Relaxed structures from a DFT study of Sb on Ga's site at the inversion domain boundary of the type IDB* on (10-10) in GaN (P63mc)

They can include metastable forms and reference structures, such as a clean host or a free molecule. Learned potentials proposed many of the starting structures, and made any amorphous part.

A guest at one site (Ga143N144Sb), relaxed in r2SCAN:
288
Lattice="9.551 0 0 0 10.3685 0 0 0 33.1744" pbc="T T T"
N 3.213 3.187 0.846
N 9.52 3.187 0.846
Ga 3.211 5.127 0.828
Ga 9.522 5.127 0.828
Ga 3.191 10.341 0.843
Ga 9.542 10.341 0.844
N 6.366 3.193 0.859
Ga 6.366 5.151 0.866
N 0.011 8.385 0.87
N 3.171 8.386 0.87
N 6.366 8.374 0.873
Ga 6.366 10.323 0.866
N 1.591 0.728 1.713
N 1.591 5.679 1.663
Ga 1.591 7.624 1.735
N 4.774 0.591 1.792
N 7.959 0.591 1.792
Ga 4.782 2.547 1.781
Ga 7.951 2.547 1.781
Ga 1.591 2.685 1.783
N 4.775 5.79 1.787
N 7.958 5.79 1.787
Ga 4.766 7.742 1.793
Ga 7.966 7.742 1.793
N 4.8 3.185 3.612
N 7.932 3.185 3.612
N 1.591 3.283 3.628
Ga 4.807 5.127 3.627
Ga 7.926 5.127 3.627
Ga 1.591 5.377 3.633
N 1.591 7.551 3.627
N 4.762 8.386 3.639
N 7.97 8.386 3.639
Sb 1.59 10.253 3.634
Ga 4.79 10.34 3.639
Ga 7.943 10.34 3.639
Ga 6.366 2.542 4.549
Ga 0 2.683 4.548
Ga 3.181 2.683 4.548
Ga 6.366 7.738 4.546
N 6.366 0.592 4.567
N 3.243 0.727 4.596
N 9.489 0.727 4.596
N 3.282 5.674 4.621
N 9.451 5.674 4.621
N 6.366 5.795 4.557
Ga 3.227 7.617 4.572
Ga 9.506 7.617 4.572
N 3.183 3.193 6.429
N 6.366 3.202 6.388
N 9.55 3.193 6.429
Ga 6.366 5.153 6.406
N 3.187 8.392 6.376
N 6.366 8.381 6.392
N 9.546 8.392 6.376
Ga 3.198 10.338 6.43
Ga 6.366 10.321 6.416
Ga 9.535 10.339 6.43
Ga 3.199 5.125 6.452
Ga 9.534 5.125 6.452
N 1.591 0.578 7.294
N 4.784 0.586 7.304
N 7.949 0.586 7.305
Ga 1.591 2.561 7.292
Ga 4.782 2.568 7.288
Ga 7.951 2.568 7.288
N 1.591 5.783 7.293
N 4.788 5.776 7.317
N 7.945 5.776 7.317
Ga 1.591 7.761 7.268
Ga 4.775 7.753 7.285
Ga 7.958 7.753 7.285
Ga 1.591 0.656 9.246
N 1.591 2.635 9.236
N 4.777 2.641 9.234
N 7.956 2.641 9.234
Ga 1.591 5.853 9.237
N 1.591 7.834 9.221
N 4.775 7.832 9.232
N 7.958 7.832 9.232
Ga 4.777 0.661 9.25
Ga 7.956 0.661 9.25
Ga 4.781 5.848 9.252
Ga 7.952 5.848 9.252
N 3.183 0.031 10.129
N 6.366 0.031 10.135
N 9.55 0.031 10.129
Ga -0.001 3.271 10.111
Ga 3.183 3.271 10.111
Ga 6.367 3.271 10.117
N 0.001 5.217 10.127
N 3.181 5.217 10.127
N 6.366 5.215 10.142
Ga 0 8.455 10.111
Ga 3.182 8.455 10.111
Ga 6.366 8.456 10.114
Ga -0.001 0.684 11.969
Ga 3.183 0.684 11.969
Ga 6.367 0.684 11.973
N 3.183 2.634 11.958
N 6.367 2.632 11.963
N 9.55 2.634 11.958
Ga 0 5.867 11.967
Ga 3.182 5.867 11.967
Ga 6.367 5.868 11.976
N 0 7.817 11.957
N 3.182 7.817 11.957
N 6.367 7.817 11.961
N 1.591 0.039 12.877
N 4.774 0.039 12.878
N 7.96 0.039 12.878
Ga 1.591 3.27 12.874
Ga 4.774 3.27 12.876
Ga 7.959 3.27 12.876
N 1.591 5.223 12.878
N 4.773 5.224 12.88
N 7.96 5.224 12.88
Ga 1.591 8.454 12.874
Ga 4.774 8.454 12.874
Ga 7.959 8.454 12.874
Ga 1.591 0.679 14.715
Ga 4.774 0.679 14.716
Ga 7.959 0.679 14.716
N 1.591 2.632 14.713
N 4.774 2.632 14.714
N 7.959 2.632 14.714
Ga 1.591 5.863 14.715
Ga 4.774 5.864 14.716
Ga 7.959 5.864 14.716
N 1.591 7.816 14.713
N 4.774 7.816 14.713
N 7.959 7.816 14.713
N 0 0.039 15.631
N 3.182 0.039 15.631
N 6.367 0.039 15.63
Ga 0 3.27 15.63
Ga 3.182 3.27 15.63
Ga 6.367 3.27 15.63
N 0 5.223 15.631
N 3.182 5.223 15.631
N 6.367 5.223 15.63
Ga -0.001 8.455 15.63
Ga 3.183 8.455 15.63
Ga 6.367 8.455 15.629
Ga -0.001 0.678 17.468
Ga 3.183 0.678 17.468
Ga 6.367 0.678 17.467
N -0.001 2.631 17.467
N 3.183 2.631 17.467
N 6.367 2.631 17.467
Ga -0.001 5.862 17.468
Ga 3.183 5.862 17.468
Ga 6.367 5.862 17.467
N -0.001 7.815 17.467
N 3.183 7.815 17.467
N 6.367 7.815 17.466
N 1.591 0.039 18.384
N 4.775 0.039 18.383
N 7.958 0.039 18.383
Ga 1.591 3.27 18.382
Ga 4.775 3.27 18.382
Ga 7.958 3.27 18.382
N 1.591 5.223 18.384
N 4.775 5.223 18.383
N 7.958 5.223 18.383
Ga 1.591 8.455 18.382
Ga 4.775 8.455 18.382
Ga 7.958 8.455 18.382
Ga 1.591 0.676 20.222
Ga 4.775 0.676 20.222
Ga 7.958 0.676 20.222
N 1.591 2.63 20.22
N 4.775 2.63 20.22
N 7.958 2.63 20.22
Ga 1.591 5.86 20.222
Ga 4.775 5.86 20.222
Ga 7.958 5.86 20.222
N 1.591 7.814 20.22
N 4.775 7.814 20.22
N 7.958 7.814 20.22
N -0.001 0.039 21.137
N 3.183 0.039 21.137
N 6.367 0.039 21.137
Ga -0.001 3.274 21.129
Ga 3.183 3.274 21.129
Ga 6.366 3.274 21.129
N -0.001 5.223 21.136
N 3.183 5.223 21.136
N 6.367 5.223 21.136
Ga -0.001 8.458 21.129
Ga 3.183 8.458 21.129
Ga 6.366 8.458 21.129
Ga -0.001 0.676 22.983
Ga 3.183 0.676 22.983
Ga 6.366 0.676 22.983
N -0.001 2.62 22.968
N 3.182 2.62 22.968
N 6.366 2.62 22.968
Ga -0.001 5.861 22.982
Ga 3.182 5.861 22.982
Ga 6.366 5.861 22.982
N -0.001 7.805 22.969
N 3.183 7.805 22.969
N 6.366 7.805 22.969
N 1.591 0.048 23.863
N 4.774 0.048 23.862
N 7.958 0.048 23.862
Ga 1.591 3.251 23.853
Ga 4.774 3.251 23.852
Ga 7.959 3.251 23.852
N 1.591 5.232 23.861
N 4.774 5.232 23.86
N 7.959 5.232 23.86
Ga 1.591 8.435 23.855
Ga 4.774 8.435 23.854
Ga 7.958 8.435 23.854
N 1.591 3.184 25.798
N 4.774 3.184 25.797
N 7.959 3.184 25.797
Ga 1.591 5.166 25.806
Ga 4.774 5.166 25.804
Ga 7.959 5.166 25.804
N 1.591 8.369 25.8
N 4.774 8.369 25.799
N 7.959 8.369 25.799
Ga 1.591 10.35 25.808
Ga 4.774 10.35 25.806
Ga 7.959 10.35 25.806
N 3.183 0.612 26.693
N 6.366 0.612 26.69
N 9.55 0.612 26.693
Ga -0.001 2.556 26.677
Ga 3.183 2.556 26.677
Ga 6.366 2.556 26.674
N -0.001 5.796 26.69
N 3.183 5.796 26.69
N 6.366 5.797 26.685
Ga 3.183 7.74 26.679
Ga 6.366 7.74 26.677
Ga 9.55 7.74 26.679
N -0.001 3.193 28.524
N 3.183 3.193 28.524
N 6.366 3.193 28.519
Ga 3.183 5.143 28.53
Ga 6.366 5.143 28.522
Ga 9.55 5.143 28.53
N 3.183 8.378 28.527
N 6.366 8.378 28.524
N 9.55 8.378 28.527
Ga 3.183 10.327 28.532
Ga 6.366 10.327 28.528
Ga 9.55 10.327 28.532
N 1.591 0.604 29.441
N 4.776 0.602 29.44
N 7.956 0.602 29.44
Ga 1.591 2.559 29.44
Ga 4.776 2.556 29.436
Ga 7.957 2.556 29.436
N 1.591 5.786 29.439
N 4.778 5.787 29.433
N 7.954 5.787 29.433
Ga 1.591 7.739 29.441
Ga 4.776 7.74 29.441
Ga 7.957 7.74 29.441
N 1.591 3.195 31.281
N 4.777 3.192 31.273
N 7.956 3.192 31.273
Ga 4.781 5.146 31.268
Ga 7.952 5.146 31.268
Ga 1.591 5.15 31.281
N 1.591 8.377 31.281
N 4.779 8.379 31.282
N 7.954 8.379 31.282
Ga 1.591 10.327 31.275
Ga 4.781 10.329 31.276
Ga 7.952 10.329 31.276
N 3.186 0.598 32.187
N 6.366 0.602 32.205
N 9.547 0.598 32.187
Ga 3.186 2.552 32.19
Ga 6.366 2.557 32.197
Ga 9.547 2.552 32.19
N 3.196 5.791 32.174
N 6.366 5.784 32.198
N 9.537 5.791 32.174
Ga 3.186 7.741 32.197
Ga 6.366 7.736 32.205
Ga 9.547 7.741 32.197

A guest at one site (Ga143N144Sb), relaxed in r2SCAN:
288
Lattice="9.551 0 0 0 10.3685 0 0 0 33.1744" pbc="T T T"
N 3.421 3.341 0.658
Ga 3.241 5.235 0.83
Ga 9.489 10.24 0.837
Ga 3.194 10.271 0.847
N 0.05 3.18 0.887
N 6.432 3.184 0.867
Ga 6.385 5.136 0.873
Ga 0.029 5.165 0.885
N 3.202 8.332 0.853
N 9.522 8.299 0.851
N 6.372 8.38 0.866
Ga 6.359 10.332 0.868
N 1.531 0.319 1.759
N 4.76 0.609 1.778
N 7.953 0.59 1.79
Ga 7.983 2.538 1.815
Ga 4.819 2.573 1.767
N 1.625 5.776 1.81
N 4.814 5.808 1.806
N 7.974 5.762 1.803
Ga 4.793 7.748 1.801
Ga 7.945 7.714 1.799
Ga 1.589 7.752 1.793
Sb 1.792 2.504 1.904
N 4.749 3.205 3.628
Ga 4.766 5.163 3.641
N 4.764 8.405 3.634
N 7.939 8.39 3.63
Ga 7.939 10.341 3.64
Ga 4.751 10.36 3.634
N 7.94 3.194 3.651
Ga 1.572 5.242 3.706
Ga 7.946 5.152 3.651
N 1.576 8.341 3.66
Ga 1.564 10.282 3.664
N 1.509 3.347 3.937
N 3.152 0.617 4.558
N 6.346 0.616 4.557
N 9.531 0.611 4.566
Ga 3.164 2.578 4.602
Ga 6.338 2.565 4.558
Ga 9.485 2.567 4.649
N 3.2 5.819 4.579
N 6.355 5.796 4.562
N 9.503 5.827 4.586
Ga 6.351 7.748 4.553
Ga 3.189 7.754 4.568
Ga 9.514 7.756 4.572
N 3.182 3.217 6.442
N 6.344 3.217 6.402
Ga 3.174 5.16 6.419
Ga 6.351 5.163 6.413
Ga 9.527 5.16 6.424
N 3.17 8.408 6.405
N 6.351 8.4 6.394
N 9.531 8.409 6.409
Ga 6.347 10.344 6.409
Ga 9.529 10.349 6.425
Ga 3.165 10.351 6.416
N 9.498 3.219 6.477
N 1.573 0.611 7.296
N 4.759 0.604 7.297
N 7.932 0.602 7.302
Ga 1.572 2.595 7.303
Ga 4.766 2.585 7.309
Ga 7.914 2.585 7.327
N 1.576 5.79 7.29
N 4.763 5.792 7.298
N 7.936 5.794 7.3
Ga 1.576 7.77 7.285
Ga 4.762 7.771 7.289
Ga 7.939 7.771 7.291
Ga 1.577 0.666 9.243
Ga 4.762 0.66 9.245
N 1.578 2.645 9.248
Ga 1.578 5.849 9.238
Ga 4.763 5.851 9.242
Ga 7.942 5.851 9.244
N 1.578 7.83 9.232
N 4.763 7.832 9.235
N 7.944 7.832 9.237
Ga 7.942 0.657 9.25
N 4.765 2.64 9.251
N 7.934 2.636 9.263
N 3.168 0.032 10.128
N 6.35 0.029 10.134
N 9.538 0.032 10.129
Ga 3.171 3.274 10.12
Ga 6.349 3.273 10.134
Ga 9.535 3.273 10.12
N 3.17 5.218 10.126
N 6.353 5.218 10.132
N 9.537 5.218 10.125
Ga 3.17 8.457 10.113
Ga 6.353 8.456 10.119
Ga 9.539 8.457 10.114
Ga 3.172 0.685 11.968
Ga 6.355 0.684 11.972
Ga 9.54 0.685 11.969
N 3.173 2.634 11.966
N 6.355 2.633 11.975
N 9.54 2.634 11.966
Ga 3.172 5.869 11.966
Ga 6.356 5.869 11.971
Ga 9.54 5.868 11.966
N 3.173 7.818 11.959
N 6.357 7.817 11.964
N 9.541 7.817 11.96
N 1.581 0.04 12.877
N 4.763 0.039 12.879
N 7.949 0.039 12.878
Ga 1.581 3.27 12.878
Ga 4.763 3.271 12.882
Ga 7.95 3.27 12.88
N 1.581 5.224 12.876
N 4.764 5.224 12.878
N 7.949 5.224 12.877
Ga 1.582 8.454 12.874
Ga 4.764 8.454 12.876
Ga 7.95 8.454 12.875
Ga 1.585 0.679 14.715
Ga 4.768 0.679 14.716
Ga 7.952 0.679 14.715
N 1.585 2.631 14.716
N 4.768 2.631 14.719
N 7.953 2.631 14.718
Ga 1.585 5.863 14.714
Ga 4.768 5.864 14.715
Ga 7.952 5.863 14.715
N 1.585 7.816 14.713
N 4.768 7.816 14.714
N 7.953 7.816 14.714
N 3.176 0.038 15.63
N 6.36 0.038 15.63
N 9.544 0.038 15.63
Ga 3.176 3.27 15.632
Ga 6.361 3.27 15.631
Ga 9.545 3.27 15.631
N 3.176 5.223 15.63
N 6.36 5.223 15.629
N 9.544 5.223 15.629
Ga 3.177 8.454 15.629
Ga 6.361 8.454 15.629
Ga 9.545 8.454 15.629
Ga 3.18 0.677 17.467
Ga 6.364 0.677 17.466
Ga 9.548 0.677 17.466
N 3.181 2.629 17.467
N 6.365 2.629 17.467
N 9.549 2.629 17.467
Ga 3.18 5.861 17.466
Ga 6.364 5.861 17.466
Ga 9.548 5.861 17.466
N 3.181 7.814 17.466
N 6.365 7.814 17.466
N 9.548 7.814 17.466
N 1.589 0.037 18.382
N 4.772 0.037 18.382
N 7.956 0.037 18.382
Ga 1.589 3.269 18.381
Ga 4.773 3.269 18.381
Ga 7.957 3.269 18.381
N 1.589 5.222 18.382
N 4.772 5.222 18.381
N 7.956 5.222 18.381
Ga 1.589 8.453 18.38
Ga 4.773 8.453 18.38
Ga 7.957 8.453 18.38
Ga 1.593 0.674 20.22
Ga 4.776 0.674 20.22
Ga 7.96 0.674 20.22
N 1.594 2.628 20.217
N 4.777 2.628 20.218
N 7.961 2.628 20.217
Ga 1.593 5.858 20.219
Ga 4.776 5.858 20.22
Ga 7.96 5.858 20.219
N 1.593 7.812 20.218
N 4.776 7.812 20.218
N 7.96 7.812 20.218
N 0.001 0.036 21.134
N 3.184 0.036 21.135
N 6.368 0.036 21.134
Ga 0.002 3.271 21.124
Ga 3.185 3.271 21.126
Ga 6.369 3.271 21.125
N 0.001 5.221 21.133
N 3.185 5.221 21.134
N 6.368 5.221 21.133
Ga 0.002 8.456 21.126
Ga 3.185 8.456 21.126
Ga 6.369 8.456 21.126
Ga 0.005 0.673 22.979
Ga 3.188 0.673 22.98
Ga 6.372 0.673 22.98
N 0.007 2.617 22.962
N 3.189 2.617 22.965
N 6.373 2.617 22.964
Ga 0.005 5.858 22.978
Ga 3.188 5.858 22.98
Ga 6.371 5.858 22.979
N 0.005 7.802 22.965
N 3.188 7.802 22.966
N 6.372 7.802 22.965
Ga 1.597 3.248 23.848
Ga 4.781 3.248 23.847
Ga 7.967 3.248 23.843
Ga 4.78 8.431 23.85
Ga 7.964 8.431 23.849
N 1.596 0.044 23.86
N 4.78 0.044 23.859
N 7.964 0.044 23.858
N 1.596 5.229 23.859
N 4.78 5.229 23.858
N 7.964 5.229 23.856
Ga 1.597 8.431 23.85
N 1.602 3.179 25.792
N 4.788 3.178 25.792
N 7.975 3.178 25.785
Ga 1.601 5.16 25.803
Ga 4.786 5.16 25.803
Ga 7.97 5.159 25.8
N 1.601 8.363 25.796
N 4.784 8.363 25.795
N 7.969 8.362 25.793
Ga 1.6 10.343 25.804
Ga 4.784 10.344 25.803
Ga 7.969 10.343 25.802
N 0.009 0.605 26.69
N 3.192 0.605 26.689
N 6.378 0.605 26.685
Ga 0.011 2.549 26.67
Ga 3.195 2.55 26.667
Ga 6.386 2.549 26.66
N 0.009 5.789 26.689
N 3.194 5.79 26.688
N 6.38 5.79 26.686
Ga 0.009 7.733 26.674
Ga 3.193 7.734 26.675
Ga 6.377 7.733 26.671
N 0.015 3.186 28.516
N 3.201 3.187 28.513
N 6.401 3.188 28.499
Ga 0.012 5.135 28.528
Ga 3.199 5.138 28.528
Ga 6.384 5.137 28.525
N 0.009 8.369 28.521
N 3.193 8.37 28.522
N 6.38 8.369 28.517
Ga 0.01 10.318 28.529
Ga 3.193 10.319 28.528
Ga 6.38 10.317 28.523
N 1.602 0.595 29.44
N 4.789 0.594 29.43
N 7.968 0.594 29.438
Ga 1.607 2.548 29.423
Ga 4.811 2.547 29.397
Ga 7.978 2.549 29.435
N 1.603 5.778 29.437
N 4.794 5.783 29.432
N 7.973 5.776 29.446
Ga 1.601 7.733 29.436
Ga 4.789 7.735 29.433
Ga 7.968 7.73 29.437
N 4.843 3.188 31.212
N 1.615 3.18 31.265
N 7.993 3.18 31.283
Ga 1.611 5.135 31.274
Ga 4.797 5.139 31.271
Ga 7.974 5.132 31.285
N 1.59 8.376 31.276
N 4.793 8.381 31.271
N 7.965 8.365 31.277
Ga 1.596 10.325 31.28
Ga 4.791 10.329 31.272
Ga 7.962 10.319 31.273
Ga 3.251 2.558 32.11
N -0.001 0.585 32.2
N 3.194 0.598 32.196
N 6.377 0.597 32.2
Ga 0.031 2.534 32.193
Ga 6.395 2.55 32.195
N 0.02 5.754 32.204
N 3.199 5.814 32.156
N 6.383 5.777 32.206
Ga 0.003 7.706 32.186
Ga 3.195 7.746 32.172
Ga 6.375 7.733 32.203

A guest at one site (Ga143N144Sb), relaxed in r2SCAN:
288
Lattice="9.551 0 0 0 10.3685 0 0 0 33.1744" pbc="T T T"
N 3.245 3.322 0.831
N 9.489 3.322 0.831
N 3.284 8.272 0.804
N 9.451 8.271 0.804
Ga 3.226 10.217 0.847
Ga 9.508 10.217 0.847
N 6.367 3.188 0.859
Ga 6.367 5.142 0.868
Ga 0.002 5.281 0.871
Ga 3.182 5.28 0.871
N 6.367 8.39 0.869
Ga 6.367 10.337 0.872
N 4.763 0.612 1.786
N 7.971 0.612 1.786
Sb 1.591 2.476 1.794
Ga 4.792 2.565 1.789
Ga 7.943 2.565 1.789
N 4.801 5.779 1.813
N 7.934 5.779 1.813
N 1.592 5.879 1.797
Ga 4.808 7.72 1.8
Ga 7.927 7.72 1.8
Ga 1.592 7.973 1.794
N 1.592 10.143 1.799
N 4.775 3.187 3.633
N 7.96 3.187 3.633
Ga 4.783 5.144 3.645
Ga 7.951 5.144 3.645
Ga 1.592 5.282 3.642
N 4.775 8.385 3.638
N 7.959 8.385 3.638
Ga 4.767 10.339 3.632
Ga 7.967 10.339 3.632
N 1.592 3.323 3.712
Ga 1.592 10.221 3.691
N 1.592 8.275 3.766
N 0.011 0.611 4.555
N 3.172 0.611 4.555
N 6.367 0.599 4.551
Ga 6.367 2.545 4.552
Ga 3.192 2.563 4.575
Ga 9.542 2.563 4.575
N 3.214 5.78 4.58
N 6.367 5.787 4.566
N 9.521 5.78 4.58
Ga 3.212 7.717 4.591
Ga 6.367 7.741 4.553
Ga 9.522 7.717 4.591
N 3.187 3.202 6.408
N 6.367 3.205 6.39
N 9.548 3.202 6.408
Ga 3.187 5.147 6.419
Ga 9.548 5.147 6.418
Ga 6.367 5.152 6.412
N 3.197 8.394 6.423
N 6.367 8.387 6.399
N 9.538 8.394 6.423
Ga 3.187 10.336 6.411
Ga 6.367 10.331 6.403
Ga 9.548 10.336 6.411
N 1.592 0.593 7.29
N 4.78 0.596 7.288
N 7.955 0.596 7.288
Ga 1.592 2.571 7.289
Ga 4.782 2.574 7.288
Ga 7.953 2.574 7.288
N 1.592 5.779 7.29
N 4.778 5.775 7.301
N 7.957 5.775 7.301
Ga 1.592 7.763 7.285
Ga 4.782 7.758 7.299
Ga 7.952 7.758 7.299
Ga 1.592 0.654 9.237
Ga 4.777 0.655 9.236
Ga 7.958 0.655 9.236
N 1.592 2.636 9.232
N 4.777 2.637 9.232
N 7.958 2.637 9.232
Ga 1.592 5.843 9.237
Ga 4.777 5.839 9.244
Ga 7.958 5.839 9.244
N 1.592 7.822 9.233
N 4.779 7.819 9.242
N 7.956 7.819 9.242
N -0.001 0.025 10.122
N 3.184 0.025 10.122
N 6.367 0.026 10.124
Ga 0 3.266 10.111
Ga 3.184 3.266 10.111
Ga 6.367 3.265 10.114
N 0.001 5.209 10.125
N 3.182 5.209 10.125
N 6.367 5.208 10.13
Ga 0 8.449 10.112
Ga 3.184 8.449 10.112
Ga 6.367 8.45 10.12
Ga 0 0.678 11.963
Ga 3.184 0.678 11.963
Ga 6.367 0.678 11.965
N 0 2.627 11.956
N 3.184 2.627 11.956
N 6.367 2.627 11.959
Ga 0 5.862 11.965
Ga 3.183 5.862 11.965
Ga 6.367 5.862 11.968
N 0 7.812 11.959
N 3.183 7.812 11.959
N 6.367 7.811 11.964
N 1.592 0.034 12.872
N 4.775 0.034 12.873
N 7.959 0.034 12.873
Ga 1.592 3.264 12.871
Ga 4.775 3.264 12.872
Ga 7.96 3.264 12.872
N 1.592 5.218 12.874
N 4.775 5.218 12.875
N 7.96 5.218 12.875
Ga 1.592 8.449 12.872
Ga 4.774 8.449 12.874
Ga 7.96 8.449 12.874
Ga 1.592 0.674 14.71
Ga 4.775 0.674 14.711
Ga 7.959 0.674 14.711
N 1.592 2.627 14.71
N 4.775 2.627 14.711
N 7.959 2.627 14.711
Ga 1.592 5.859 14.712
Ga 4.775 5.859 14.712
Ga 7.96 5.859 14.712
N 1.592 7.811 14.711
N 4.775 7.811 14.712
N 7.96 7.811 14.712
N 0 0.035 15.627
N 3.183 0.035 15.627
N 6.367 0.035 15.627
Ga 0 3.266 15.627
Ga 3.183 3.266 15.627
Ga 6.367 3.266 15.627
N 0 5.219 15.627
N 3.183 5.219 15.627
N 6.367 5.219 15.627
Ga 0 8.45 15.627
Ga 3.183 8.45 15.627
Ga 6.367 8.45 15.627
Ga 0 0.674 17.464
Ga 3.183 0.674 17.464
Ga 6.367 0.674 17.464
N 0 2.627 17.464
N 3.183 2.627 17.464
N 6.367 2.627 17.464
Ga 0 5.858 17.464
Ga 3.183 5.858 17.464
Ga 6.367 5.858 17.464
N 0 7.811 17.464
N 3.183 7.811 17.464
N 6.367 7.811 17.464
N 1.592 0.035 18.38
N 4.775 0.035 18.38
N 7.959 0.035 18.38
Ga 1.592 3.267 18.379
Ga 4.775 3.267 18.379
Ga 7.959 3.267 18.379
N 1.592 5.219 18.38
N 4.775 5.219 18.38
N 7.959 5.219 18.38
Ga 1.592 8.451 18.379
Ga 4.775 8.451 18.379
Ga 7.959 8.451 18.379
Ga 1.592 0.673 20.219
Ga 4.775 0.673 20.219
Ga 7.959 0.673 20.219
N 1.592 2.627 20.216
N 4.775 2.627 20.217
N 7.959 2.627 20.217
Ga 1.592 5.857 20.218
Ga 4.775 5.857 20.219
Ga 7.959 5.857 20.219
N 1.592 7.811 20.216
N 4.775 7.811 20.216
N 7.959 7.811 20.216
N 0 0.036 21.133
N 3.183 0.036 21.133
N 6.367 0.036 21.134
Ga 0 3.271 21.125
Ga 3.183 3.271 21.125
Ga 6.367 3.271 21.126
N 0 5.22 21.133
N 3.183 5.22 21.133
N 6.367 5.22 21.133
Ga 0 8.455 21.125
Ga 3.183 8.455 21.125
Ga 6.367 8.455 21.125
Ga 0 0.675 22.98
Ga 3.183 0.675 22.98
Ga 6.367 0.675 22.98
N 0 2.619 22.965
N 3.183 2.619 22.965
N 6.367 2.619 22.965
Ga 0 5.859 22.979
Ga 3.183 5.859 22.979
Ga 6.367 5.859 22.979
N 0 7.803 22.964
N 3.183 7.803 22.964
N 6.367 7.803 22.965
Ga 4.775 3.249 23.849
Ga 7.959 3.249 23.849
Ga 1.592 8.434 23.85
Ga 4.774 8.434 23.848
Ga 7.96 8.434 23.848
N 1.592 0.046 23.86
N 4.775 0.047 23.859
N 7.959 0.047 23.859
Ga 1.592 3.249 23.851
N 1.592 5.23 23.859
N 4.775 5.23 23.857
N 7.959 5.23 23.857
N 1.591 3.182 25.796
N 4.774 3.182 25.795
N 7.96 3.182 25.795
Ga 1.591 5.164 25.804
Ga 4.774 5.163 25.802
Ga 7.96 5.163 25.802
N 1.591 8.367 25.794
N 4.773 8.367 25.791
N 7.961 8.367 25.791
Ga 1.591 10.347 25.806
Ga 4.774 10.347 25.805
Ga 7.96 10.347 25.805
N 0 0.609 26.693
N 3.183 0.609 26.693
N 6.367 0.61 26.689
Ga 0 2.554 26.676
Ga 3.183 2.554 26.676
Ga 6.367 2.553 26.67
N -0.001 5.794 26.688
N 3.184 5.794 26.688
N 6.367 5.794 26.684
Ga 0 7.738 26.673
Ga 3.183 7.738 26.673
Ga 6.367 7.738 26.665
N 0 3.192 28.523
N 3.183 3.192 28.523
N 6.367 3.192 28.516
Ga 3.184 5.143 28.529
Ga 6.367 5.142 28.523
Ga 9.55 5.143 28.529
N -0.001 8.376 28.519
N 3.184 8.376 28.519
N 6.367 8.378 28.505
Ga 0.001 10.324 28.534
Ga 3.182 10.324 28.534
Ga 6.367 10.325 28.528
N 1.592 0.6 29.45
N 4.775 0.603 29.441
N 7.959 0.603 29.441
Ga 1.592 2.552 29.437
Ga 4.778 2.554 29.43
Ga 7.956 2.554 29.43
N 1.592 5.786 29.436
N 4.779 5.785 29.436
N 7.955 5.785 29.436
Ga 1.592 7.743 29.437
Ga 4.782 7.74 29.426
Ga 7.952 7.74 29.426
N 1.592 3.184 31.283
N 4.785 3.192 31.27
N 7.95 3.192 31.27
Ga 1.592 5.139 31.272
Ga 4.782 5.146 31.276
Ga 7.952 5.146 31.276
N 1.592 8.384 31.276
N 4.788 8.382 31.255
N 7.946 8.382 31.255
Ga 1.592 10.336 31.296
Ga 4.776 10.331 31.28
Ga 7.958 10.331 31.28
N 3.187 0.61 32.219
N 6.367 0.6 32.204
N 9.547 0.61 32.219
Ga 6.367 2.548 32.194
Ga 3.199 2.565 32.182
Ga 9.535 2.565 32.182
N -0.001 5.779 32.167
N 3.184 5.779 32.167
N 6.367 5.788 32.205
Ga 3.2 7.72 32.157
Ga 6.367 7.748 32.203
Ga 9.534 7.719 32.157
